Relaxed structures: Fm-3m Ca(100) on Im-3m Mo(100)

5 cells of Ca(100) on 8 of Mo(100), with [031] along [01-1]; the film is strained by +1.4% and +1.4% in the plane and −2.1% along its normal. The learned potential PET-MAD placed the film on the substrate, for up to three pairs of terminations. DFT then relaxed up to 6 Å on each side of the interface, with the rest of the substrate held and the rest of the film rigid, and the same atoms of each slab alone.

The interface (Ca25Mo64), relaxed in r2SCAN+rVV10:
89
Lattice="6.2976 6.2976 0 -6.2976 6.2976 0 0 0 38.4" pbc="T T F"
Mo -1.565 1.579 7.396
Mo -4.713 4.728 7.396
Mo -1.565 4.728 7.396
Mo 1.584 4.728 7.396
Mo -4.713 7.877 7.396
Mo -1.565 7.877 7.396
Mo 1.584 7.877 7.396
Mo -1.565 11.026 7.396
Mo -3.146 3.149 8.748
Mo 0.003 3.149 8.748
Mo -6.295 6.298 8.748
Mo -3.146 6.298 8.748
Mo 0.003 6.298 8.748
Mo 3.152 6.298 8.748
Mo -3.146 9.447 8.748
Mo 0.003 9.447 8.748
Mo -1.572 1.576 10.408
Mo 1.577 1.576 10.408
Mo -4.721 4.724 10.408
Mo -1.572 4.724 10.408
Mo 1.577 4.724 10.408
Mo 4.725 4.724 10.408
Mo -1.572 7.873 10.408
Mo 1.577 7.873 10.408
Mo 0 0 11.941
Mo -3.149 3.149 11.941
Mo 0 3.149 11.941
Mo 3.149 3.149 11.941
Mo -3.149 6.298 11.941
Mo 0 6.298 11.941
Mo 3.149 6.298 11.941
Mo 0 9.446 11.941
Mo 1.575 1.58 13.541
Mo -4.719 4.726 13.544
Mo 4.727 4.726 13.542
Mo -1.577 1.576 13.56
Mo -1.57 4.728 13.57
Mo 1.575 4.729 13.566
Mo -1.573 7.872 13.561
Mo 1.572 7.873 13.57
Mo -3.134 3.142 15.049
Mo 3.152 3.169 15.043
Mo -0.001 0.004 15.066
Mo -0.017 3.169 15.055
Mo -3.122 6.31 15.079
Mo 0.007 6.301 15.09
Mo 3.139 6.302 15.072
Mo 0.01 9.431 15.075
Mo 1.535 1.629 16.608
Mo -4.66 4.705 16.62
Mo 4.725 4.732 16.642
Mo -1.549 7.884 16.72
Mo 4.717 7.863 16.725
Mo -1.571 4.737 16.765
Mo 1.552 4.741 16.753
Mo 1.581 7.856 16.761
Mo -0.058 3.081 18.096
Mo -6.046 6.073 18.096
Mo 3.248 6.165 18.132
Mo -3.398 6.619 18.148
Mo -3.135 9.425 18.051
Mo 3.147 9.396 18.079
Mo 0.057 9.709 18.145
Mo -0.082 6.357 18.168
Ca 1.4 4.423 20.337
Ca -2.167 4.936 20.304
Ca 1.777 7.947 20.328
Ca -1.014 1.046 20.365
Ca -1.664 8.667 20.437
Ca 0.895 10.593 22.841
Ca -4.215 7.911 23.023
Ca 3.491 5.44 23.161
Ca -0.318 6.659 23.215
Ca -1.648 2.948 23.313
Ca -0.357 0.41 25.791
Ca 0.903 4.189 25.791
Ca -2.876 5.448 25.791
Ca 2.162 7.967 25.791
Ca -1.616 9.227 25.791
Ca -1.617 2.926 28.489
Ca 3.421 5.445 28.489
Ca -0.358 6.704 28.489
Ca -4.136 7.964 28.489
Ca 0.902 10.483 28.489
Ca -0.354 0.404 31.115
Ca 0.905 4.182 31.115
Ca -2.873 5.442 31.115
Ca 2.165 7.961 31.115
Ca -1.614 9.22 31.115

The strained slab of Fm-3m Ca(100) alone (Ca25), relaxed in r2SCAN+rVV10:
25
Lattice="6.2976 6.2976 0 -6.2976 6.2976 0 0 0 24" pbc="T T F"
Ca -0.312 0.472 6.677
Ca 0.947 4.25 6.677
Ca -2.831 5.51 6.677
Ca 2.207 8.029 6.677
Ca -1.572 9.288 6.677
Ca -1.575 2.993 9.303
Ca 3.463 5.512 9.303
Ca -0.316 6.772 9.303
Ca -4.095 8.031 9.303
Ca 0.944 10.55 9.303
Ca -0.315 0.478 11.999
Ca 0.945 4.256 11.999
Ca -2.834 5.516 11.999
Ca 2.204 8.035 11.999
Ca -1.574 9.295 11.999
Ca -1.576 2.994 14.697
Ca 3.462 5.513 14.697
Ca -0.316 6.772 14.697
Ca -4.095 8.032 14.697
Ca 0.944 10.551 14.697
Ca -0.312 0.472 17.323
Ca 0.947 4.25 17.323
Ca -2.831 5.51 17.323
Ca 2.207 8.029 17.323
Ca -1.572 9.288 17.323
